Relaxed structures: P213 CoSi(110) on P4/nmm BaHBr(001)

3 cells of CoSi(110) on 4 of BaHBr(001), with [1-10] along [110]; the film is strained by +3.2% and −2.7% in the plane and +0.1% along its normal. The learned potential PET-MAD placed the film on the substrate, for up to three pairs of terminations. DFT then relaxed up to 6 Å on each side of the interface, with the rest of the substrate held and the rest of the film rigid, and the same atoms of each slab alone.

The interface (24 Ba, 24 Br, 48 Co, 24 H and 48 Si atoms), relaxed in r2SCAN+rVV10:
168
Lattice="4.5178 4.5178 0 -9.0355 9.0355 0 0 0 48" pbc="T T F"
Br -2.26 4.52 7.04
Br 2.258 4.52 7.04
Br -6.777 9.038 7.04
Br -2.26 9.038 7.04
Ba 0 2.261 8.213
Ba -4.517 6.779 8.213
Ba 0 6.779 8.213
Ba -4.517 11.296 8.213
H 0 0 9.624
H 2.254 2.257 9.624
H -4.518 4.518 9.624
H 0 4.518 9.624
H -2.264 6.775 9.624
H 2.254 6.775 9.624
H -4.518 9.035 9.624
H -2.264 11.293 9.624
Ba -2.264 4.521 11.042
Ba 2.254 4.521 11.042
Ba -6.781 9.038 11.042
Ba -2.264 9.038 11.042
Br 0 2.259 12.128
Br -4.518 6.777 12.128
Br 0 6.777 12.128
Br -4.518 11.294 12.128
Br -2.259 4.518 14.418
Br 2.259 4.518 14.418
Br -6.777 9.036 14.418
Br -2.259 9.036 14.418
Ba 0 2.259 15.514
Ba -4.518 6.777 15.514
Ba 0 6.777 15.514
Ba -4.518 11.294 15.514
H 0 0 16.942
H -2.259 2.259 16.942
H 2.259 2.259 16.942
H -4.518 4.518 16.942
H 0 4.518 16.942
H -6.777 6.777 16.942
H -2.259 6.777 16.942
H -4.518 9.036 16.942
Ba -2.259 4.518 18.37
Ba 2.259 4.518 18.37
Ba -6.777 9.036 18.37
Ba -2.259 9.036 18.37
Br 0 2.259 19.466
Br -4.518 6.777 19.466
Br 0 6.777 19.466
Br -4.518 11.294 19.466
Br -2.259 4.518 21.756
Br 2.259 4.518 21.756
Br -6.777 9.036 21.756
Br -2.259 9.036 21.756
Ba 0.01 2.256 22.781
Ba -4.518 6.776 22.831
Ba 0.014 6.782 22.811
Ba -4.508 11.3 22.837
H 0.003 0.044 24.223
H -2.212 2.253 24.236
H 2.238 2.266 24.225
H 0.021 4.5 24.228
H -6.775 6.778 24.191
H -2.226 6.778 24.203
H -4.51 9.044 24.202
H 0.012 9.016 24.197
Ba -2.24 4.546 25.59
Ba 2.268 4.508 25.605
Ba -6.741 9.038 25.616
Ba -2.262 9.026 25.607
Br -4.544 6.73 26.507
Br 0.067 6.836 26.617
Br -4.46 11.336 26.583
Br -0.01 2.219 26.667
Si -2.127 5.496 29.242
Si -5.162 8.528 29.239
Si 0.878 2.504 29.255
Si 3.281 3.681 29.769
Co -0.201 4.433 29.847
Si 0.282 6.682 29.76
Co -3.222 7.474 29.817
Si -2.735 9.702 29.762
Co -6.25 10.486 29.819
Co 2.158 5.509 30.445
Co -0.849 8.516 30.449
Co -3.86 11.531 30.455
Co 0.316 0.705 30.596
Co -2.69 3.709 30.597
Co -5.707 6.731 30.597
Si -3.857 5.622 31.127
Si -6.871 8.634 31.148
Si -0.847 2.599 31.152
Co 1.443 3.095 31.399
Co -1.575 6.102 31.375
Co -4.589 9.123 31.373
Si 0.473 5.064 31.895
Si -2.543 8.073 31.88
Si -5.55 11.088 31.889
Si 3.117 4.677 32.258
Si 0.106 7.69 32.258
Si -2.907 10.703 32.258
Si 0.982 1.405 32.828
Si -2.032 4.415 32.821
Co 2.044 6.695 32.84
Si -5.04 7.429 32.819
Co -0.964 9.712 32.832
Co -3.975 12.728 32.838
Co -0.057 3.321 33.501
Co -3.068 6.334 33.498
Co -6.078 9.343 33.502
Co -0.46 5.954 33.749
Co -3.468 8.965 33.743
Co 2.556 2.938 33.754
Co -0.806 0.84 34.39
Co -3.818 3.852 34.387
Si 1.455 4.897 34.376
Co -6.828 6.863 34.386
Si -1.557 7.911 34.373
Si -4.566 10.921 34.376
Si -1.787 2.8 34.965
Si -4.799 5.811 34.965
Si -7.811 8.823 34.965
Si 0.827 2.403 35.369
Si -2.184 5.415 35.369
Si -5.196 8.426 35.369
Si 3.251 3.678 35.933
Co -0.218 4.436 35.915
Si 0.239 6.69 35.933
Co -3.23 7.448 35.915
Si -2.772 9.702 35.933
Co -6.241 10.46 35.915
Co 2.198 5.584 36.56
Co -0.814 8.596 36.56
Co -3.826 11.608 36.56
Co 0.31 0.68 36.806
Co -2.702 3.692 36.806
Co -5.714 6.703 36.806
Si -0.789 2.656 37.492
Co 1.443 3.086 37.463
Si -3.801 5.668 37.492
Co -1.569 6.098 37.463
Si -6.813 8.68 37.492
Co -4.581 9.11 37.463
Si 0.457 5.034 38.047
Si -2.554 8.046 38.047
Si -5.566 11.057 38.047
Si 3.095 4.673 38.42
Si 0.083 7.685 38.42
Si -2.929 10.697 38.42
Co 2.049 6.709 38.922
Co -0.963 9.721 38.922
Co -3.975 12.733 38.922
Si 1.018 1.459 39.186
Si -1.994 4.471 39.186
Si -5.006 7.483 39.186
Co -0.086 3.323 39.691
Co -3.098 6.335 39.691
Co -6.11 9.347 39.691
Co 2.631 2.982 39.84
Co -0.381 5.994 39.84
Co -3.392 9.006 39.84
Co -0.822 0.844 40.485
Co -3.834 3.856 40.485
Si 1.468 4.877 40.505
Co -6.846 6.868 40.485
Si -1.544 7.889 40.505
Si -4.556 10.901 40.505
Si -1.903 2.743 41.063
Si -4.915 5.755 41.063
Si -7.926 8.767 41.063

The strained slab of P213 CoSi(110) alone (48 Co and 48 Si atoms), relaxed in r2SCAN+rVV10:
96
Lattice="4.5178 4.5178 0 -9.0355 9.0355 0 0 0 25.6" pbc="T T F"
Si 0.925 2.526 6.862
Si -2.087 5.538 6.862
Si -5.099 8.55 6.862
Si 3.323 3.684 7.406
Si 0.311 6.695 7.406
Si -2.701 9.707 7.406
Co -0.179 4.464 7.459
Co -3.19 7.476 7.459
Co -6.202 10.487 7.459
Co 2.194 5.515 8.094
Co -0.817 8.527 8.094
Co -3.829 11.539 8.094
Co 0.353 0.716 8.229
Co -2.659 3.727 8.229
Co -5.671 6.739 8.229
Si -0.812 2.617 8.773
Si -3.823 5.629 8.773
Si -6.835 8.641 8.773
Co 1.47 3.099 9.015
Co -1.542 6.111 9.015
Co -4.554 9.122 9.015
Si 0.502 5.067 9.525
Si -2.509 8.079 9.525
Si -5.521 11.091 9.525
Si 3.152 4.686 9.897
Si 0.141 7.698 9.897
Si -2.871 10.709 9.897
Si 1.015 1.411 10.458
Si -1.997 4.423 10.458
Co 2.081 6.708 10.476
Si -5.009 7.435 10.458
Co -0.931 9.719 10.476
Co -3.943 12.731 10.476
Co -0.021 3.328 11.137
Co -3.033 6.34 11.137
Co -6.045 9.351 11.137
Co 2.588 2.948 11.385
Co -0.423 5.96 11.385
Co -3.435 8.972 11.385
Co -0.771 0.847 12.026
Co -3.783 3.859 12.026
Si 1.49 4.906 12.013
Co -6.795 6.871 12.026
Si -1.522 7.918 12.013
Si -4.534 10.929 12.013
Si -1.753 2.807 12.603
Si -4.765 5.819 12.603
Si -7.777 8.831 12.603
Si 0.862 2.41 13.006
Si -2.15 5.422 13.006
Si -5.162 8.434 13.006
Si 3.286 3.685 13.571
Co -0.183 4.443 13.553
Si 0.274 6.697 13.571
Co -3.195 7.455 13.553
Si -2.738 9.709 13.571
Co -6.207 10.467 13.553
Co 2.232 5.591 14.197
Co -0.779 8.603 14.197
Co -3.791 11.615 14.197
Co 0.344 0.687 14.443
Co -2.668 3.699 14.443
Co -5.679 6.71 14.443
Si -0.755 2.663 15.13
Co 1.477 3.093 15.101
Si -3.767 5.675 15.13
Co -1.535 6.105 15.101
Si -6.779 8.687 15.13
Co -4.546 9.117 15.101
Si 0.492 5.041 15.684
Si -2.52 8.053 15.684
Si -5.532 11.064 15.684
Si 3.129 4.68 16.057
Si 0.117 7.692 16.057
Si -2.894 10.704 16.057
Co 2.084 6.716 16.559
Co -0.928 9.728 16.559
Co -3.94 12.74 16.559
Si 1.053 1.466 16.823
Si -1.959 4.478 16.823
Si -4.971 7.49 16.823
Co -0.052 3.33 17.328
Co -3.064 6.342 17.328
Co -6.075 9.354 17.328
Co 2.666 2.989 17.477
Co -0.346 6.001 17.477
Co -3.358 9.013 17.477
Co -0.788 0.851 18.122
Co -3.8 3.863 18.122
Si 1.502 4.884 18.142
Co -6.811 6.875 18.122
Si -1.51 7.896 18.142
Si -4.521 10.908 18.142
Si -1.868 2.75 18.7
Si -4.88 5.762 18.7
Si -7.892 8.774 18.7
